Relaxed structures: AlP/GaAs0.125P0.625Sb0.25 on GaP(001)

Each layer is strained to the substrate's lattice, and an alloy is one quasirandom cell.

Bulk GaAs0.125P0.625Sb0.25, strained in its (001) plane (2 As, 16 Ga, 10 P and 4 Sb atoms), relaxed in r2SCAN+rVV10:
32
Lattice="7.6863 0 0 0 7.6863 0 0 0 11.5831" pbc="T T T"
Ga 3.846 3.879 0.495
Ga 0.008 4.03 0.581
Ga 3.908 7.635 0.771
Ga 7.615 7.591 0.867
Sb 1.947 3.862 2.202
Sb 5.749 3.852 2.196
P 5.739 7.644 2.244
As 1.937 7.652 2.236
Ga 5.762 1.771 3.708
Ga 5.75 5.882 3.744
Ga 1.912 1.836 3.775
Ga 1.939 5.833 3.814
P 3.867 1.866 5.117
P 7.651 1.859 5.122
P 3.874 5.819 5.121
P 7.657 5.81 5.116
Ga 7.558 3.844 6.416
Ga 3.957 3.861 6.395
Ga 3.851 7.664 6.545
Ga 7.678 7.669 6.562
Sb 1.927 3.863 7.944
P 5.744 3.888 7.905
P 1.935 7.629 7.905
P 5.752 7.664 7.91
Ga 5.707 1.921 9.195
Ga 2.016 1.738 9.337
Ga 5.755 5.803 9.361
Ga 1.917 5.914 9.498
As 3.9 1.84 10.798
Sb 7.664 1.882 10.827
P 3.871 5.837 10.811
P 7.647 5.891 10.811

A superlattice of the two layers (24 Al, 3 As, 24 Ga, 39 P and 6 Sb atoms), relaxed in r2SCAN:
96
Lattice="7.6863 0 0 0 7.6863 0 0 0 33.8535" pbc="T T T"
Al 3.848 3.822 0.641
Al 7.681 3.83 0.624
Al 3.844 0.017 0.709
Al -0.001 7.685 0.691
P 1.917 3.831 2.008
P 5.769 3.832 2.017
P 1.917 0.004 2.06
P 5.77 0.005 2.062
Al 1.917 1.93 3.414
Al 5.769 1.929 3.418
Al 1.921 5.75 3.399
Al 5.765 5.753 3.403
P 0.001 1.926 4.79
P 3.842 1.925 4.782
P 0.001 5.758 4.776
P 3.842 5.758 4.774
Al 3.842 7.683 6.148
Al 0 3.846 6.157
Al 3.843 3.844 6.153
Al 0 7.682 6.152
P 1.922 3.845 7.523
P 5.764 3.845 7.522
P 1.922 7.685 7.526
P 5.764 7.685 7.526
Al 1.921 1.926 8.895
Al 5.765 1.927 8.895
Al 1.922 5.761 8.897
Al 5.764 5.76 8.898
P 0 1.932 10.268
P 3.842 1.934 10.267
P 0 5.754 10.268
P 3.842 5.756 10.271
Al -0.001 -0.001 11.619
Al 3.843 0.003 11.619
Al 0.002 3.844 11.663
Al 3.84 3.844 11.663
P 1.922 0 12.98
P 5.764 0 12.981
P 5.764 3.845 13.041
P 1.921 3.845 13.051
Al 1.921 1.887 14.386
Al 5.764 1.893 14.379
Al 1.922 5.8 14.391
Al 5.763 5.794 14.384
P 3.845 1.863 15.749
P 7.683 1.871 15.746
P 3.845 5.819 15.759
P 7.682 5.827 15.753
Ga 3.845 3.836 17.004
Ga 7.685 3.845 16.997
Ga 3.869 0.004 17.229
Ga 7.657 0.013 17.222
P 5.767 0.011 18.626
As 1.916 0.01 18.688
Sb 1.918 3.833 18.66
Sb 5.769 3.832 18.657
Ga 5.775 5.917 20.129
Ga 5.762 1.765 20.17
Ga 1.911 5.843 20.224
Ga 1.915 1.842 20.26
P 3.878 5.829 21.509
P 3.873 1.865 21.579
P 7.647 1.861 21.586
P 7.65 5.824 21.551
Ga 3.962 3.882 22.822
Ga 7.553 3.857 22.856
Ga 3.851 7.651 22.981
Ga 7.677 7.669 23.013
P 5.741 3.894 24.344
P 1.938 7.625 24.348
Sb 1.931 3.871 24.379
P 5.748 7.657 24.352
Ga 5.703 1.921 25.63
Ga 2.017 1.74 25.776
Ga 5.755 5.802 25.804
Ga 1.919 5.917 25.945
As 3.902 1.835 27.24
Sb 7.659 1.877 27.269
P 3.875 5.839 27.253
P 7.645 5.891 27.254
Ga 3.844 3.878 28.51
Ga 0.011 4.029 28.603
Ga 3.924 7.631 28.805
Ga 7.602 7.583 28.902
Sb 1.952 3.867 30.216
Sb 5.745 3.858 30.209
As 1.942 7.64 30.244
P 5.739 7.631 30.314
Ga 5.765 1.798 31.74
Ga 1.916 1.826 31.762
Ga 1.951 5.834 31.837
Ga 5.737 5.845 31.812
P 3.847 1.884 33.127
P 7.679 1.878 33.127
P 3.85 5.796 33.206
P 7.682 5.79 33.155
